Relaxed point defects in Co3Pd (P63/mmc)

Each is one defect in a periodic cell, named by the atoms that it adds and removes. Nearby atoms may have rearranged, and its site needn't be the most stable one. Unless it was free, the lattice is the bulk crystal's, which may come from another functional.

Zr in place of one Co atom (Co47Pd16Zr, net moment 91.9 μB), relaxed in r2SCAN:
64
Lattice="-2.5862 4.4794 8.2115 2.5862 -4.4794 8.2115 10.3448 0 0" pbc="T T T"
Co 1.196 -0.694 3.069
Co 3.97 -0.697 3.07
Co 6.38 -0.684 3.06
Co 9.139 -0.681 3.06
Co 0.004 1.431 3.084
Pd 2.583 1.443 3.137
Co 5.167 1.431 3.088
Pd 7.76 1.51 3.05
Pd 2.57 -1.497 5.081
Pd 7.773 -1.518 5.052
Co 5.177 -1.399 5.145
Co 1.178 0.695 5.139
Co 3.989 0.697 5.122
Co 6.408 0.704 5.091
Co 9.114 0.701 5.108
Co 10.339 -1.397 5.152
Pd 5.169 -3.036 7.127
Co 3.876 -0.693 7.097
Co 6.477 -0.693 7.082
Pd 2.579 1.51 7.14
Pd 7.766 1.516 7.144
Co 2.59 -3.049 7.18
Co 7.753 -3.049 7.176
Pd 10.346 -2.969 7.214
Co 1.226 -0.699 7.169
Co 9.11 -0.699 7.156
Co 5.176 1.317 7.241
Co -0.004 1.386 7.2
Co -1.39 3.785 7.195
Co 1.384 3.782 7.194
Co 3.794 3.796 7.205
Co 6.553 3.799 7.204
Co 6.593 -3.853 9.238
Co 3.755 -3.847 9.238
Co 8.976 -3.789 9.238
Co 11.715 -3.785 9.238
Pd 2.53 -1.49 9.238
Pd 7.82 -1.492 9.238
Zr 5.179 -1.449 9.238
Co 10.345 -1.35 9.238
Co 1.24 0.723 9.238
Co 9.104 0.719 9.238
Co 3.861 0.796 9.238
Co 6.491 0.795 9.238
Pd -0.001 2.981 9.238
Co 2.589 3.03 9.238
Pd 5.174 2.994 9.238
Co 7.757 3.038 9.238
Co 5.176 1.317 11.235
Co 1.226 -0.699 11.307
Co 9.11 -0.699 11.32
Co -0.004 1.386 11.276
Pd 2.579 1.51 11.336
Pd 7.766 1.516 11.332
Co 3.876 -0.693 11.379
Co 6.477 -0.693 11.394
Co 5.177 -1.399 13.331
Co 10.339 -1.397 13.323
Co 1.178 0.695 13.337
Pd 2.57 -1.497 13.395
Pd 7.773 -1.518 13.424
Co 3.989 0.697 13.354
Co 6.408 0.704 13.385
Co 9.114 0.701 13.368

Zr in place of one Pd atom (Co48Pd15Zr, net moment 92.8 μB), relaxed in r2SCAN:
64
Lattice="-2.5862 4.4794 8.2115 2.5862 -4.4794 8.2115 10.3448 0 0" pbc="T T T"
Pd 2.562 1.511 3.047
Co 1.207 -0.703 3.078
Co 3.962 -0.699 3.074
Co 6.394 -0.703 3.076
Co 9.123 -0.708 3.078
Co 5.174 1.41 3.076
Pd 7.778 1.505 3.052
Co -0.006 1.375 3.157
Pd 2.584 -1.494 5.111
Pd 7.757 -1.494 5.132
Co 5.18 -1.427 5.103
Co 10.334 -1.408 5.133
Co 1.244 0.718 5.132
Co 3.94 0.72 5.103
Co 6.383 0.699 5.104
Co 9.12 0.695 5.131
Co 2.58 -3.104 7.107
Co 1.188 -0.693 7.107
Co 3.99 -0.683 7.089
Co 7.76 -3.07 7.189
Pd 5.149 -2.968 7.217
Pd 10.365 -2.975 7.213
Co 6.396 -0.699 7.179
Co 9.12 -0.704 7.186
Co -0.005 1.397 7.186
Co 5.179 1.409 7.179
Pd 2.59 1.463 7.217
Pd 7.756 1.492 7.153
Co -1.379 3.776 7.186
Co 1.376 3.781 7.19
Co 3.808 3.776 7.189
Co 6.537 3.771 7.186
Co 3.81 -3.838 9.238
Co 6.543 -3.779 9.238
Co 8.968 -3.781 9.238
Co 11.713 -3.834 9.238
Zr 2.6 -1.485 9.238
Pd 7.76 -1.497 9.238
Co 5.232 -1.373 9.238
Co 10.295 -1.378 9.238
Co 1.167 0.739 9.238
Co 4.013 0.738 9.238
Co 6.427 0.724 9.238
Co 9.092 0.723 9.238
Pd 0.002 2.987 9.238
Pd 5.169 2.989 9.238
Co 7.758 3.033 9.238
Co 2.585 3.077 9.238
Co 6.396 -0.699 11.297
Co 9.12 -0.704 11.29
Co -0.005 1.397 11.289
Co 5.179 1.409 11.297
Pd 2.59 1.463 11.259
Pd 7.756 1.492 11.323
Co 1.188 -0.693 11.369
Co 3.99 -0.683 11.387
Pd 7.757 -1.494 13.344
Co 10.334 -1.408 13.343
Co 1.244 0.718 13.344
Co 9.12 0.695 13.345
Pd 2.584 -1.494 13.365
Co 5.18 -1.427 13.373
Co 3.94 0.72 13.373
Co 6.383 0.699 13.372
